Relaxed structures: I4/mcm Zr2Ni(110) on Pm-3m TmTl(110)

4 cells of Zr2Ni(110) on 5 of TmTl(110), with [001] along [1-10]; the film is strained by +1.6% and +0.1% in the plane and −1.1% along its normal. The learned potential PET-MAD placed the film on the substrate, for up to three pairs of terminations. DFT then relaxed up to 6 Å on each side of the interface, with the rest of the substrate held and the rest of the film rigid, and the same atoms of each slab alone.

The interface (24 Ni, 25 Tl, 25 Tm and 48 Zr atoms), relaxed in r2SCAN+rVV10:
122
Lattice="0 5.243 0 -18.5367 0 0 0 0 40.32" pbc="T T F"
Tl -16.691 2.63 7.454
Tl -12.984 2.63 7.454
Tl -9.276 2.63 7.454
Tl -5.569 2.63 7.454
Tl -1.862 2.63 7.454
Tm -14.837 0.01 7.553
Tm -11.13 0.01 7.553
Tm -7.423 0.01 7.553
Tm -3.715 0.01 7.553
Tm -0.008 0.01 7.553
Tl -16.685 0.009 10.26
Tl -12.978 0.009 10.26
Tl -9.27 0.009 10.26
Tl -5.563 0.009 10.26
Tl -1.856 0.009 10.26
Tm -14.833 2.627 10.279
Tm -11.126 2.627 10.279
Tm -7.418 2.627 10.279
Tm -3.711 2.627 10.279
Tm -0.004 2.627 10.279
Tm -14.829 0 12.958
Tm -11.122 0 12.958
Tm -7.415 0 12.958
Tm -3.707 0 12.958
Tm 0 0 12.958
Tl -16.683 2.622 12.958
Tl -12.976 2.622 12.958
Tl -9.268 2.622 12.958
Tl -5.561 2.622 12.958
Tl -1.854 2.622 12.958
Tm -11.229 2.627 15.535
Tm -3.608 2.627 15.537
Tl -16.688 0.002 15.59
Tl -9.218 0 15.564
Tl -5.618 0.001 15.562
Tm -14.792 2.627 15.622
Tm -7.418 2.627 15.619
Tm -0.046 2.627 15.618
Tl -13.102 0.006 15.671
Tl -1.737 0.005 15.672
Tm -11.195 5.223 17.999
Tm -3.651 5.223 17.999
Tl -16.692 2.644 18.058
Tl -9.365 2.591 18.056
Tl -5.479 2.591 18.059
Tm -18.498 0.023 18.354
Tm -14.882 0.024 18.35
Tm -7.431 0.032 18.986
Tl -12.409 2.619 19.262
Tl -2.445 2.618 19.257
Zr -18.272 2.656 20.722
Zr -15.128 2.657 20.723
Zr -13.33 0.036 20.99
Zr -1.535 0.035 20.988
Zr -10.367 0.107 21.045
Zr -4.503 0.105 21.043
Zr -8.927 2.719 20.956
Zr -5.951 2.717 20.954
Zr -16.702 0.043 21.718
Zr -7.437 0.09 22.206
Zr -12.071 2.689 22.398
Zr -2.801 2.688 22.394
Ni -14.448 1.364 23.014
Ni -0.425 1.364 23.013
Ni -14.454 3.988 23.016
Ni -0.419 3.987 23.015
Ni -9.768 1.406 23.179
Ni -5.105 1.406 23.175
Ni -9.773 4.004 23.172
Ni -5.1 4.003 23.168
Zr -16.705 2.674 23.609
Zr -12.095 0.071 23.928
Zr -2.779 0.07 23.926
Zr -7.437 2.707 23.86
Zr -18.215 0.064 25.27
Zr -15.199 0.064 25.27
Zr -13.632 2.687 25.324
Zr -1.244 2.687 25.324
Zr -8.942 0.073 25.352
Zr -5.931 0.073 25.351
Zr -10.603 2.694 25.39
Zr -4.272 2.694 25.388
Zr -12.073 0.069 26.822
Zr -2.804 0.069 26.822
Zr -16.707 2.69 26.822
Zr -7.439 2.69 26.822
Ni -14.389 1.378 27.589
Ni -9.756 1.378 27.589
Ni -5.121 1.378 27.589
Ni -0.488 1.378 27.589
Ni -14.391 3.999 27.589
Ni -9.755 3.999 27.589
Ni -5.122 3.999 27.589
Ni -0.487 3.999 27.589
Zr -16.707 0.07 28.363
Zr -7.439 0.07 28.363
Zr -12.073 2.691 28.363
Zr -2.804 2.691 28.363
Zr -13.584 0.067 29.889
Zr -10.565 0.066 29.887
Zr -4.316 0.067 29.889
Zr -1.297 0.066 29.887
Zr -18.218 2.689 29.889
Zr -15.199 2.688 29.887
Zr -8.95 2.689 29.889
Zr -5.931 2.688 29.887
Zr -16.718 0.066 31.299
Zr -7.449 0.066 31.299
Zr -12.083 2.687 31.299
Zr -2.815 2.687 31.299
Ni -14.397 1.379 32.113
Ni -9.759 1.385 32.112
Ni -5.128 1.379 32.113
Ni -0.49 1.385 32.112
Ni -14.393 4.007 32.112
Ni -9.762 4 32.113
Ni -5.125 4.007 32.112
Ni -0.494 4 32.113
Zr -12.071 0.07 32.746
Zr -2.802 0.07 32.746
Zr -16.705 2.692 32.746
Zr -7.437 2.692 32.746

The strained slab of I4/mcm Zr2Ni(110) alone (24 Ni and 48 Zr atoms), relaxed in r2SCAN+rVV10:
72
Lattice="0 5.243 0 -18.5367 0 0 0 0 25.6" pbc="T T F"
Zr -13.529 0.08 6.994
Zr -10.641 0.082 6.997
Zr -4.248 0.081 6.986
Zr -1.372 0.082 6.985
Zr -18.163 2.701 6.993
Zr -15.278 2.703 6.993
Zr -8.893 2.702 7
Zr -5.995 2.703 6.998
Zr -16.721 0.081 8.153
Zr -7.442 0.082 8.154
Zr -12.087 2.702 8.155
Zr -2.809 2.703 8.155
Ni -14.4 1.392 9.037
Ni -9.763 1.392 9.038
Ni -5.126 1.392 9.037
Ni -0.496 1.392 9.039
Ni -14.401 4.013 9.037
Ni -9.763 4.013 9.038
Ni -5.127 4.014 9.038
Ni -0.496 4.013 9.038
Zr -12.082 0.081 9.818
Zr -2.81 0.081 9.815
Zr -16.715 2.702 9.819
Zr -7.444 2.703 9.821
Zr -18.224 0.081 11.27
Zr -15.203 0.081 11.269
Zr -8.956 0.081 11.269
Zr -5.934 0.081 11.27
Zr -13.592 2.703 11.269
Zr -10.569 2.702 11.268
Zr -4.322 2.703 11.269
Zr -1.298 2.703 11.271
Zr -12.079 0.081 12.762
Zr -2.811 0.081 12.762
Zr -16.713 2.702 12.762
Zr -7.445 2.702 12.762
Ni -14.396 1.39 13.529
Ni -9.763 1.39 13.529
Ni -5.127 1.39 13.529
Ni -0.494 1.39 13.529
Ni -14.397 4.011 13.529
Ni -9.761 4.012 13.529
Ni -5.129 4.011 13.529
Ni -0.493 4.012 13.529
Zr -16.713 0.082 14.303
Zr -7.445 0.082 14.303
Zr -12.079 2.703 14.303
Zr -2.811 2.703 14.303
Zr -13.59 0.08 15.829
Zr -10.572 0.078 15.828
Zr -4.322 0.08 15.829
Zr -1.303 0.078 15.828
Zr -18.224 2.701 15.829
Zr -15.206 2.7 15.828
Zr -8.956 2.701 15.829
Zr -5.937 2.7 15.828
Zr -16.724 0.078 17.239
Zr -7.455 0.078 17.239
Zr -12.09 2.7 17.239
Zr -2.821 2.7 17.239
Ni -14.403 1.391 18.053
Ni -9.765 1.397 18.052
Ni -5.135 1.391 18.053
Ni -0.497 1.397 18.052
Ni -14.399 4.019 18.052
Ni -9.769 4.013 18.053
Ni -5.131 4.019 18.052
Ni -0.5 4.013 18.053
Zr -12.077 0.082 18.687
Zr -2.809 0.082 18.687
Zr -16.711 2.704 18.687
Zr -7.443 2.704 18.687

The interface (24 Ni, 25 Tl, 25 Tm and 48 Zr atoms), relaxed in r2SCAN+rVV10:
122
Lattice="0 5.243 0 -18.5367 0 0 0 0 38.4" pbc="T T F"
Tl -16.691 2.63 6.713
Tl -12.984 2.63 6.713
Tl -9.276 2.63 6.713
Tl -5.569 2.63 6.713
Tl -1.862 2.63 6.713
Tm -14.837 0.01 6.812
Tm -11.13 0.01 6.812
Tm -7.423 0.01 6.812
Tm -3.715 0.01 6.812
Tm -0.008 0.01 6.812
Tl -16.685 0.009 9.519
Tl -12.978 0.009 9.519
Tl -9.27 0.009 9.519
Tl -5.563 0.009 9.519
Tl -1.856 0.009 9.519
Tm -14.833 2.627 9.538
Tm -11.126 2.627 9.538
Tm -7.418 2.627 9.538
Tm -3.711 2.627 9.538
Tm -0.004 2.627 9.538
Tm -14.829 0 12.217
Tm -11.122 0 12.217
Tm -7.415 0 12.217
Tm -3.707 0 12.217
Tm 0 0 12.217
Tl -16.683 2.622 12.217
Tl -12.976 2.622 12.217
Tl -9.268 2.622 12.217
Tl -5.561 2.622 12.217
Tl -1.854 2.622 12.217
Tm -18.523 2.534 14.832
Tm -11.133 2.536 14.836
Tm -7.557 2.54 14.824
Tm -3.565 2.539 14.829
Tl -16.562 5.143 14.776
Tl -13.095 5.144 14.778
Tl -5.563 5.162 14.821
Tl -9.191 5.153 14.879
Tl -1.941 5.152 14.863
Tm -14.834 2.522 15.163
Tl -5.564 2.491 16.958
Tm -18.482 5.117 17.128
Tm -11.199 5.117 17.162
Tl -16.916 2.492 17.639
Tl -12.762 2.492 17.613
Tm -14.862 5.11 17.97
Tm -7.367 5.107 17.951
Tm -3.735 5.107 17.959
Tl -9.391 2.482 18.095
Tl -1.722 2.483 18.091
Zr -5.536 2.474 19.759
Zr -14.801 2.481 19.852
Zr -10.193 5.096 19.904
Zr -0.869 5.095 19.899
Ni -17.077 1.111 20.018
Ni -12.517 1.114 20.002
Ni -17.078 3.846 20.025
Ni -12.517 3.844 20.008
Ni -7.908 1.183 20.273
Ni -3.16 1.182 20.271
Ni -7.907 3.762 20.27
Ni -3.161 3.764 20.269
Zr -5.535 5.094 21.089
Zr -10.272 2.474 21.192
Zr -0.797 2.474 21.19
Zr -14.79 5.1 21.174
Zr -16.323 2.471 22.604
Zr -13.279 2.472 22.607
Zr -7.042 2.47 22.614
Zr -4.023 2.47 22.612
Zr -17.87 5.093 22.583
Zr -11.728 5.093 22.586
Zr -8.65 5.091 22.618
Zr -2.416 5.092 22.617
Zr -10.177 2.468 24.143
Zr -0.886 2.468 24.142
Zr -14.8 5.089 24.102
Zr -5.532 5.089 24.11
Ni -17.116 1.156 24.85
Ni -7.848 1.156 24.85
Ni -12.482 3.777 24.85
Ni -3.214 3.777 24.85
Ni -12.484 1.156 24.85
Ni -3.215 1.156 24.85
Ni -17.118 3.777 24.85
Ni -7.849 3.777 24.85
Zr -14.799 2.468 25.615
Zr -5.53 2.468 25.615
Zr -10.165 5.09 25.615
Zr -0.896 5.09 25.615
Zr -17.926 2.466 27.124
Zr -11.678 2.467 27.127
Zr -8.658 2.466 27.124
Zr -2.409 2.467 27.127
Zr -16.312 5.089 27.127
Zr -13.292 5.088 27.124
Zr -7.043 5.089 27.127
Zr -4.024 5.088 27.124
Zr -14.804 2.468 28.615
Zr -5.535 2.468 28.615
Zr -10.169 5.089 28.615
Zr -0.901 5.089 28.615
Ni -17.122 1.158 29.389
Ni -12.487 1.158 29.388
Ni -7.854 1.158 29.389
Ni -3.219 1.158 29.388
Ni -17.121 3.78 29.388
Ni -12.488 3.78 29.389
Ni -7.853 3.78 29.388
Ni -3.219 3.78 29.389
Zr -10.17 2.467 30.31
Zr -0.902 2.467 30.31
Zr -14.804 5.089 30.31
Zr -5.536 5.089 30.31
Zr -16.243 2.471 31.459
Zr -13.365 2.472 31.46
Zr -6.975 2.471 31.459
Zr -4.096 2.472 31.46
Zr -17.999 5.093 31.46
Zr -11.609 5.092 31.459
Zr -8.731 5.093 31.46
Zr -2.341 5.092 31.459

The strained slab of I4/mcm Zr2Ni(110) alone (24 Ni and 48 Zr atoms), relaxed in r2SCAN+rVV10:
72
Lattice="0 5.243 0 -18.5367 0 0 0 0 25.6" pbc="T T F"
Zr -14.803 2.423 6.962
Zr -5.535 2.423 6.962
Zr -10.169 5.044 6.962
Zr -0.901 5.044 6.962
Ni -17.122 1.114 7.544
Ni -12.489 1.112 7.544
Ni -7.854 1.114 7.544
Ni -3.221 1.112 7.544
Ni -17.124 3.733 7.544
Ni -12.488 3.735 7.544
Ni -7.855 3.733 7.544
Ni -3.22 3.735 7.544
Zr -10.173 2.421 8.398
Zr -0.904 2.421 8.398
Zr -14.807 5.043 8.398
Zr -5.539 5.043 8.398
Zr -16.32 2.422 9.788
Zr -13.289 2.421 9.788
Zr -7.052 2.422 9.788
Zr -4.02 2.421 9.788
Zr -17.923 5.043 9.788
Zr -11.686 5.043 9.788
Zr -8.654 5.043 9.788
Zr -2.418 5.043 9.788
Zr -10.171 2.422 11.333
Zr -0.903 2.422 11.333
Zr -14.805 5.044 11.333
Zr -5.537 5.044 11.333
Ni -17.122 1.11 12.07
Ni -12.489 1.11 12.071
Ni -7.853 1.11 12.07
Ni -3.22 1.11 12.071
Ni -17.123 3.732 12.071
Ni -12.487 3.732 12.07
Ni -7.854 3.732 12.071
Ni -3.219 3.732 12.07
Zr -14.804 2.423 12.835
Zr -5.535 2.423 12.835
Zr -10.17 5.044 12.835
Zr -0.901 5.044 12.835
Zr -17.931 2.421 14.345
Zr -11.683 2.421 14.347
Zr -8.663 2.421 14.345
Zr -2.414 2.421 14.347
Zr -16.317 5.043 14.347
Zr -13.297 5.042 14.345
Zr -7.049 5.043 14.347
Zr -4.029 5.042 14.345
Zr -14.809 2.422 15.835
Zr -5.54 2.422 15.835
Zr -10.174 5.043 15.835
Zr -0.906 5.043 15.835
Ni -17.127 1.112 16.61
Ni -12.492 1.112 16.609
Ni -7.859 1.112 16.61
Ni -3.224 1.112 16.609
Ni -17.127 3.734 16.609
Ni -12.493 3.734 16.61
Ni -7.858 3.734 16.609
Ni -3.224 3.734 16.61
Zr -10.175 2.422 17.53
Zr -0.907 2.422 17.53
Zr -14.81 5.043 17.53
Zr -5.541 5.043 17.53
Zr -16.248 2.425 18.68
Zr -13.37 2.426 18.681
Zr -6.98 2.425 18.68
Zr -4.101 2.426 18.681
Zr -18.004 5.048 18.681
Zr -11.614 5.047 18.68
Zr -8.736 5.048 18.681
Zr -2.346 5.047 18.68
